Crystal record: TaNb3Co2Si4 (C2)

This crystal was modelled from Nb2CoSi2 (Immm; itself a constructed crystal) by replacing 25% of the Nb by Ta in an ordered pattern.

Structure relaxed by r2SCAN in a DFT program. Relaxed separately: PBEsol and the machine-learned potential PET-OMat-S.

Computing times, on virtual CPUs of a shared AMD EPYC server
Method | k-points | One run
r2SCAN | 7×7×5 | 2.1 min on 1 CPU
PBEsol | 7×7×5 | 80 s on 1 CPU
PET-OMat-S | n/a | under 1 s on 1 CPU
One run is the wall time to compute the 10-atom cell from scratch, at fixed geometry with those k-points, plus any analysis of its bands, orbitals and charges, which differs between methods.

The properties listed below are for a state with no moment on Co. The density of states is a broadened average over interpolated bands, and can be 20% or more from the value at the Fermi level itself.

{"space_group": "C2 (No. 5)", "abc_angstrom": [6.167, 7.762, 6.168], "angles": [90, 108.84, 90], "sites": [["Si", "4c", 0.1318, 0.0002, 0.8678], ["Si", "4c", 0.1317, 0.4999, 0.3688], ["Co", "4c", 0.2499, 0.9996, 0.249], ["Ta", "2a", 0, 0.7022, 0], ["Nb", "2b", 0, 0.2015, 0.5], ["Nb", "2a", 0, 0.2985, 0], ["Nb", "2b", 0, 0.7985, 0.5]]}

At 0 K, PBEsol finds no imaginary vibration at the zone centre.

Formation energy (eV/atom): r2SCAN gives −0.680, PBEsol gives −0.757, PET-OMat-S gives −0.694
Volume per atom (Å³): r2SCAN gives 13.97, PBEsol gives 13.83, PET-OMat-S gives 14.26
Bulk modulus (GPa): r2SCAN gives 227, PBEsol gives 226, PET-OMat-S gives 205
Density of states within 0.4 eV of E_F (states/eV per atom): r2SCAN gives 0.58, PBEsol gives 0.60
Shear modulus (GPa): r2SCAN gives 141, PBEsol gives 138, PET-OMat-S gives 129
Debye temperature from elasticity (K): r2SCAN gives 569, PBEsol gives 562, PET-OMat-S gives 546

It has no band gap in r2SCAN, and the states at the Fermi level are mainly Co d and Nb d.